Relaxed point defects in CrTi4N5 (I4/mmm)

Each is one defect in a periodic cell, named by the atoms that it adds and removes. Nearby atoms may have rearranged, and its site needn't be the most stable one. Unless it was free, the lattice is the bulk crystal's, which may come from another functional.

One N vacancy (Cr10N49Ti40, net moment 24.4 μB), relaxed in r2SCAN:
99
Lattice="2.9841 8.9576 0 8.959 -2.9881 0 -7.4642 -4.4775 -10.5127" pbc="T T T"
Cr -4.496 -4.498 -10.511
N 0.001 -2.984 -10.512
N 0.007 0.013 -10.512
Cr 4.478 1.491 -10.51
Ti 3.001 -5.975 -8.459
N -1.498 -4.47 -8.45
Ti -0.01 -2.983 -8.456
N -1.502 -1.499 -8.452
Ti -2.99 -0.01 -8.454
Ti -2.978 2.986 -8.455
Ti 0.002 2.997 -8.452
Ti 2.987 2.994 -8.453
N -1.486 4.486 -8.451
N 1.493 -4.48 -8.442
Ti -2.986 -2.986 -8.376
Ti 2.986 -2.995 -8.448
N -4.473 -1.5 -8.45
N 1.491 -1.493 -8.439
N 4.48 -1.495 -8.441
Ti -0.008 0.002 -8.449
Ti 2.985 -0.001 -8.445
N -1.494 1.494 -8.44
N 1.493 1.495 -8.44
N 4.481 1.492 -8.431
Ti 1.495 -4.48 -6.292
Ti 4.477 -4.474 -6.311
N -2.986 -2.986 -6.324
N 0.003 -2.987 -6.33
N 2.986 -2.985 -6.325
Ti -1.486 -1.489 -6.302
Ti 1.494 -1.492 -6.293
Ti 4.478 -1.492 -6.293
N -2.986 0.002 -6.329
N 0.002 0.002 -6.325
N 2.987 -0.001 -6.324
N 5.971 -0.002 -6.32
Ti -1.493 1.493 -6.292
Ti 1.495 1.491 -6.293
Ti 4.478 1.491 -6.285
N -0.001 2.985 -6.329
N 2.987 2.984 -6.32
N 5.97 2.985 -6.324
Ti -1.502 4.476 -6.309
Ti 1.496 4.472 -6.31
Ti 2.986 -2.986 -4.22
Ti 5.974 -2.989 -4.22
N -1.493 -1.493 -4.188
N 1.491 -1.495 -4.188
N 4.48 -1.496 -4.184
Ti 0 -0.001 -4.22
Ti 2.98 -0.005 -4.211
Ti 5.975 -0.008 -4.202
N -1.493 1.492 -4.188
N 1.491 1.494 -4.183
N 4.479 1.493 -4.189
N 7.466 1.491 -4.188
Ti -0.001 2.987 -4.221
Ti 2.982 2.992 -4.203
Ti 5.98 2.989 -4.204
N 1.491 4.48 -4.193
N 4.478 4.479 -4.184
N 7.465 4.478 -4.193
Ti 0 5.973 -4.228
Ti 2.982 5.973 -4.22
N 5.973 -2.986 -2.072
Ti 1.501 -1.495 -2.063
Ti 4.483 -1.484 -2.059
Ti 7.466 -1.486 -2.065
N 0.002 -0.001 -2.073
N 2.995 0.006 -2.061
N 5.966 0.007 -2.063
Ti 1.504 1.49 -2.057
Ti 4.479 1.492 -2.136
Ti 7.452 1.493 -2.054
N 0 2.987 -2.071
N 2.991 2.977 -2.062
N 5.963 2.978 -2.062
N 8.955 2.984 -2.082
Ti 1.491 4.47 -2.06
Ti 4.476 4.467 -2.061
Ti 7.456 4.478 -2.058
N 2.984 5.97 -2.072
N 5.972 5.97 -2.073
Ti 1.492 7.465 -2.068
N 4.481 -1.494 0
N 7.479 -1.502 -0.001
Cr 5.993 -0.024 0
Cr 8.958 -0.002 0
N 1.492 1.491 -0.001
N 10.438 1.498 0.001
Cr 2.965 3.008 0
Cr 5.989 3.005 -0.002
Cr 8.958 2.985 -0.003
N 4.476 4.478 0
N 10.45 4.477 0
Cr 2.983 5.973 0
Cr 5.971 5.971 0
Cr 8.959 5.969 0
N 4.47 7.452 -0.001
